Relaxed structures: Fm-3m Cu(100) on R-3c LaAlO3(01-12)

9 cells of Cu(100) on 2 of LaAlO3(01-12), with [01-1] along [2-201]; the film is strained by −0.1% and −0.3% in the plane and +0.3% along its normal. The learned potential PET-MAD placed the film on the substrate, for up to three pairs of terminations. DFT then relaxed up to 6 Å on each side of the interface, with the rest of the substrate held and the rest of the film rigid, and the same atoms of each slab alone.

The interface (Al20Cu63La20O60), relaxed in r2SCAN+rVV10:
163
Lattice="5.3394 5.3496 0 -5.3394 5.3496 0 0 0 44.8" pbc="T T F"
O -0.032 0.325 6.685
O -0.032 5.674 6.685
La -0.033 2.429 6.957
La -0.033 7.779 6.957
O -1.373 3.921 8.468
O 1.272 3.896 8.478
Al -0.04 5.266 8.477
O 1.272 9.245 8.478
O -1.373 9.271 8.468
Al -0.04 10.616 8.477
O -1.364 1.41 8.721
O 1.316 1.389 8.719
O 1.316 6.739 8.719
O -1.364 6.76 8.721
Al -2.706 2.71 8.802
Al 2.634 2.71 8.802
O -0.031 5.194 10.449
La -2.716 5.379 10.417
La 2.624 5.379 10.417
O -0.031 10.543 10.449
La -0.044 2.684 10.542
La -0.044 8.033 10.542
O -2.698 2.849 10.57
O 2.642 2.849 10.57
O 1.229 1.413 12.29
O -1.441 6.612 12.29
O 3.899 6.612 12.29
O 1.229 6.762 12.29
Al 2.639 2.675 12.397
Al -0.031 5.35 12.397
Al 5.309 5.35 12.397
Al 2.639 8.024 12.397
O -1.29 3.937 12.503
O -3.96 4.087 12.503
O 1.38 4.087 12.503
O -1.29 9.287 12.503
O -0.025 0.15 14.286
La -0.025 2.675 14.286
La -2.695 5.35 14.286
La 2.644 5.35 14.286
O -0.025 5.5 14.286
O -2.695 7.874 14.286
O 2.644 7.874 14.286
La -0.025 8.024 14.286
O 1.239 3.937 16.069
O -1.431 4.087 16.069
O 3.909 4.087 16.069
O 1.239 9.287 16.069
Al 2.649 2.675 16.176
Al -0.02 5.35 16.176
Al 5.319 5.35 16.176
Al 2.649 8.024 16.176
O -1.28 1.413 16.282
O -3.949 6.612 16.282
O 1.39 6.612 16.282
O -1.28 6.762 16.282
La -0.015 2.675 18.065
O -2.685 2.825 18.065
O 2.654 2.825 18.065
O -0.015 5.199 18.065
La -2.685 5.35 18.065
La 2.654 5.35 18.065
La -0.015 8.024 18.065
O -0.015 10.549 18.065
O 1.249 1.413 19.849
O -1.42 6.612 19.849
O 3.919 6.612 19.849
O 1.249 6.762 19.849
Al 2.66 2.68 19.933
Al 2.66 8.03 19.929
O -1.27 3.943 20.049
Al -0.011 5.347 19.965
Al 5.328 5.347 19.965
O -3.941 4.094 20.065
O 1.399 4.093 20.067
O -1.271 9.291 20.051
La 0.002 2.669 21.791
O -2.677 7.895 21.795
O 2.663 7.893 21.781
La 0 8.018 21.791
O -0.016 0.12 21.893
La -2.67 5.341 21.943
La 2.671 5.336 21.945
O -0.015 5.47 21.893
Al -2.674 8.007 23.581
Al 2.666 8.008 23.555
O -1.349 3.966 23.669
O 1.317 3.954 23.676
O -1.342 9.316 23.684
O 1.324 9.304 23.661
O -1.331 1.416 23.805
O 1.327 1.402 23.819
O -1.321 6.767 23.818
O 1.337 6.75 23.806
Al -0.007 0.023 23.863
Al -0.003 5.373 23.863
La -0.022 2.719 25.333
La 0.015 8.069 25.333
O -0.007 5.23 25.77
O 0.001 10.579 25.77
Cu -4.351 6.007 27.449
Cu -0.993 6.007 27.45
Cu 1.02 4.545 27.499
Cu 4.315 4.545 27.499
Cu -2.672 7.943 27.577
Cu -2.672 4.184 27.686
Cu 2.667 6.369 27.689
Cu -0.866 2.59 27.933
Cu 0.862 7.94 27.933
Cu 2.667 4.428 29.338
Cu -2.672 6.115 29.31
Cu 0.973 2.594 29.366
Cu -0.854 4.42 29.44
Cu -0.977 7.944 29.366
Cu 0.849 9.77 29.44
Cu 0.853 6.13 29.454
Cu 4.482 6.13 29.454
Cu 2.667 7.953 29.554
Cu -0.854 2.602 31.208
Cu -2.672 4.398 31.214
Cu 0.913 4.367 31.203
Cu -4.425 6.18 31.201
Cu -0.919 6.18 31.201
Cu 2.667 6.156 31.221
Cu -2.672 7.947 31.184
Cu 0.849 7.951 31.208
Cu -0.917 9.716 31.203
Cu 0.888 2.6 33.007
Cu -0.892 4.383 33.007
Cu 2.667 4.383 33.007
Cu -2.672 6.166 33.007
Cu 0.888 6.166 33.007
Cu 4.447 6.166 33.007
Cu -0.892 7.949 33.007
Cu 2.667 7.949 33.007
Cu 0.888 9.733 33.007
Cu -0.892 2.601 34.765
Cu -2.672 4.384 34.765
Cu 0.887 4.384 34.765
Cu -4.452 6.167 34.765
Cu -0.892 6.167 34.765
Cu 2.667 6.167 34.765
Cu -2.672 7.951 34.765
Cu 0.887 7.951 34.765
Cu -0.892 9.734 34.765
Cu 0.885 2.599 36.547
Cu -0.895 4.382 36.547
Cu 2.665 4.382 36.547
Cu -2.675 6.165 36.547
Cu 0.885 6.165 36.547
Cu 4.445 6.165 36.547
Cu -0.895 7.949 36.547
Cu 2.665 7.949 36.547
Cu 0.885 9.732 36.547
Cu -0.895 2.598 38.269
Cu -2.675 4.382 38.269
Cu 0.885 4.382 38.269
Cu -4.455 6.165 38.269
Cu -0.895 6.165 38.269
Cu 2.664 6.165 38.269
Cu -2.675 7.948 38.269
Cu 0.885 7.948 38.269
Cu -0.895 9.731 38.269

The strained slab of Fm-3m Cu(100) alone (Cu63), relaxed in r2SCAN+rVV10:
63
Lattice="5.3394 5.3496 0 -5.3394 5.3496 0 0 0 24" pbc="T T F"
Cu -0.89 2.619 6.681
Cu -2.671 4.401 6.681
Cu 0.89 4.402 6.681
Cu -4.45 6.185 6.681
Cu -0.891 6.184 6.681
Cu 2.669 6.186 6.681
Cu -2.67 7.968 6.681
Cu 0.888 7.968 6.681
Cu -0.891 9.752 6.681
Cu 0.89 2.619 8.413
Cu -0.89 4.402 8.413
Cu 2.669 4.402 8.413
Cu -2.67 6.185 8.413
Cu 0.889 6.185 8.413
Cu 4.449 6.186 8.413
Cu -0.891 7.968 8.413
Cu 2.669 7.969 8.413
Cu 0.889 9.752 8.413
Cu -0.89 2.619 10.199
Cu -2.67 4.402 10.199
Cu 0.89 4.402 10.199
Cu -4.45 6.185 10.199
Cu -0.89 6.185 10.199
Cu 2.669 6.186 10.199
Cu -2.67 7.968 10.199
Cu 0.889 7.968 10.199
Cu -0.89 9.752 10.199
Cu 0.89 2.619 12.001
Cu -0.89 4.402 12.001
Cu 2.67 4.402 12.001
Cu -2.67 6.185 12.001
Cu 0.89 6.185 12.001
Cu 4.45 6.185 12.001
Cu -0.89 7.968 12.001
Cu 2.67 7.968 12.001
Cu 0.89 9.752 12.001
Cu -0.89 2.62 13.759
Cu -2.67 4.403 13.759
Cu 0.89 4.403 13.759
Cu -4.45 6.186 13.759
Cu -0.89 6.186 13.759
Cu 2.669 6.186 13.759
Cu -2.67 7.97 13.759
Cu 0.89 7.97 13.759
Cu -0.89 9.753 13.759
Cu 0.887 2.618 15.54
Cu -0.893 4.401 15.54
Cu 2.667 4.401 15.54
Cu -2.672 6.184 15.54
Cu 0.887 6.184 15.54
Cu 4.447 6.184 15.54
Cu -0.893 7.968 15.54
Cu 2.667 7.968 15.54
Cu 0.887 9.751 15.54
Cu -0.893 2.617 17.263
Cu -2.673 4.401 17.263
Cu 0.887 4.401 17.263
Cu -4.452 6.184 17.263
Cu -0.893 6.184 17.263
Cu 2.667 6.184 17.263
Cu -2.673 7.967 17.263
Cu 0.887 7.967 17.263
Cu -0.893 9.75 17.263
